Relaxed structures: Al3Sc(111) on LaScO3(100) (orthorhombic perovskite structure)

The metal film is strained to fit the substrate, and the learned potential PET-MAD placed it. DFT then relaxed the substrate's upper half and the film's two nearest planes, with the rest of the film rigid.

The substrate's slab alone (24 La, 72 O and 24 Sc atoms), relaxed in r2SCAN+rVV10:
120
Lattice="0 5.6646 0 -24.2141 0 0 0 0 30.7886" pbc="T T F"
O -24.095 0.891 5.5
O -20.298 0.891 5.501
O -16.024 0.891 5.5
O -12.227 0.891 5.501
O -7.952 0.891 5.5
O -4.155 0.891 5.501
O -22.197 3.338 6.114
O -14.126 3.338 6.114
O -6.054 3.338 6.114
La -18.161 0.109 6.211
La -10.09 0.109 6.211
La -2.018 0.109 6.211
Sc -24.113 2.668 6.434
Sc -20.281 2.668 6.433
Sc -16.042 2.668 6.434
Sc -12.209 2.668 6.433
Sc -7.97 2.668 6.434
Sc -4.138 2.668 6.433
O -18.161 2.457 6.499
O -10.089 2.457 6.499
O -2.018 2.457 6.499
La -22.197 5.635 6.536
La -14.126 5.635 6.536
La -6.055 5.635 6.536
O -19.796 4.466 7.526
O -16.525 4.466 7.526
O -11.725 4.466 7.526
O -8.454 4.466 7.526
O -3.653 4.466 7.526
O -0.382 4.466 7.526
O -23.802 1.718 8.153
O -20.59 1.719 8.154
O -15.73 1.718 8.153
O -12.518 1.719 8.154
O -7.659 1.718 8.153
O -4.447 1.719 8.154
La -18.162 2.933 8.971
La -10.09 2.933 8.971
La -2.019 2.933 8.971
O -22.197 5.099 9.076
O -14.125 5.099 9.076
O -6.054 5.099 9.076
Sc -24.192 5.636 9.234
Sc -20.202 5.636 9.233
Sc -16.12 5.636 9.234
Sc -12.13 5.636 9.233
Sc -8.049 5.636 9.234
Sc -4.059 5.636 9.233
O -18.161 0.529 9.326
O -10.089 0.529 9.326
O -2.018 0.529 9.326
La -22.197 2.774 9.602
La -14.125 2.774 9.602
La -6.054 2.774 9.602
O -19.761 3.99 10.446
O -16.56 3.99 10.446
O -11.69 3.99 10.446
O -8.489 3.99 10.446
O -3.618 3.99 10.446
O -0.418 3.99 10.446
O -23.797 1.158 10.974
O -20.596 1.158 10.974
O -15.725 1.158 10.974
O -12.525 1.158 10.974
O -7.654 1.158 10.974
O -4.453 1.158 10.974
La -18.161 5.606 11.819
La -10.09 5.606 11.819
La -2.019 5.606 11.819
O -22.197 3.361 12.096
O -14.126 3.361 12.096
O -6.054 3.361 12.096
Sc -20.156 2.803 12.186
Sc -16.166 2.803 12.186
Sc -12.085 2.803 12.186
Sc -8.095 2.803 12.186
Sc -4.013 2.803 12.186
Sc -0.024 2.803 12.186
O -18.161 2.267 12.344
O -10.09 2.267 12.344
O -2.019 2.267 12.344
La -22.196 0.102 12.449
La -14.125 0.102 12.449
La -6.053 0.102 12.449
O -16.556 4.549 13.267
O -8.485 4.549 13.267
O -0.414 4.549 13.267
O -19.768 4.551 13.266
O -11.697 4.551 13.266
O -3.626 4.551 13.266
O -23.833 1.632 13.892
O -20.561 1.633 13.892
O -15.762 1.632 13.892
O -12.49 1.633 13.892
O -7.69 1.632 13.892
O -4.419 1.633 13.892
La -18.16 2.802 14.883
La -10.089 2.802 14.883
La -2.018 2.802 14.883
O -22.197 5.29 14.921
O -14.126 5.29 14.921
O -6.054 5.29 14.921
Sc -20.077 5.5 14.986
Sc -16.245 5.5 14.986
Sc -12.006 5.5 14.986
Sc -8.174 5.5 14.986
Sc -3.935 5.5 14.986
Sc -0.102 5.5 14.986
La -22.196 2.941 15.206
La -14.125 2.941 15.206
La -6.054 2.941 15.206
O -18.161 0.505 15.306
O -10.09 0.505 15.306
O -2.018 0.505 15.306
O -20.059 3.723 15.918
O -16.262 3.723 15.918
O -11.988 3.723 15.918
O -8.191 3.723 15.918
O -3.917 3.723 15.918
O -0.119 3.723 15.918

The strained film alone (60 Al and 20 Sc atoms), relaxed in r2SCAN+rVV10:
80
Lattice="0 5.6646 0 -24.2141 0 0 0 0 30.7886" pbc="T T F"
Al -13.918 0.585 17.854
Al -1.765 0.666 17.928
Al -4.232 1.718 17.854
Al -16.294 1.799 17.928
Al -18.761 2.851 17.854
Al -6.608 2.932 17.928
Al -9.075 3.984 17.854
Al -21.137 4.065 17.928
Al -23.604 5.117 17.854
Al -11.451 5.198 17.928
Al -9.163 1.118 18.001
Al -23.692 2.251 18.001
Al -14.006 3.384 18.001
Al -4.321 4.517 18.001
Al -18.849 5.65 18.001
Sc -6.687 0.085 18.059
Sc -21.215 1.218 18.059
Sc -11.529 2.351 18.059
Sc -1.844 3.484 18.059
Sc -16.372 4.617 18.059
Al -15.507 0.428 20.368
Sc -3.432 0.363 20.428
Al -22.846 0.923 20.367
Al -10.712 0.948 20.383
Sc -17.96 1.496 20.428
Al -5.821 1.56 20.368
Al -13.161 2.056 20.367
Al -1.026 2.081 20.383
Sc -8.275 2.629 20.428
Al -20.35 2.693 20.367
Al -15.554 3.214 20.383
Al -3.475 3.189 20.367
Sc -22.803 3.762 20.428
Al -10.664 3.826 20.367
Al -18.003 4.322 20.367
Al -5.869 4.347 20.383
Sc -13.118 4.895 20.428
Al -0.978 4.959 20.367
Al -20.397 5.48 20.383
Al -8.318 5.455 20.367
Al -17.147 0.169 22.788
Al -5.04 0.169 22.788
Al -12.304 0.736 22.788
Sc -0.197 0.736 22.788
Al -19.568 1.302 22.788
Al -7.461 1.302 22.788
Sc -14.725 1.868 22.788
Al -2.618 1.868 22.788
Al -21.989 2.435 22.788
Al -9.882 2.435 22.788
Al -17.147 3.001 22.788
Sc -5.04 3.001 22.788
Al -12.304 3.568 22.788
Al -0.197 3.568 22.788
Sc -19.568 4.134 22.788
Al -7.461 4.134 22.788
Al -14.725 4.701 22.788
Al -2.618 4.701 22.788
Al -21.989 5.267 22.788
Sc -9.882 5.267 22.788
Al -13.918 0.547 25.143
Al -1.811 0.547 25.143
Sc -21.182 1.113 25.143
Al -9.075 1.113 25.143
Al -16.34 1.68 25.143
Al -4.232 1.68 25.143
Al -23.604 2.246 25.143
Sc -11.497 2.246 25.143
Al -18.761 2.813 25.143
Al -6.654 2.813 25.143
Al -13.918 3.379 25.143
Sc -1.811 3.379 25.143
Al -21.182 3.945 25.143
Al -9.075 3.945 25.143
Sc -16.34 4.512 25.143
Al -4.232 4.512 25.143
Al -23.604 5.078 25.143
Al -11.497 5.078 25.143
Al -18.761 5.645 25.143
Sc -6.654 5.645 25.143
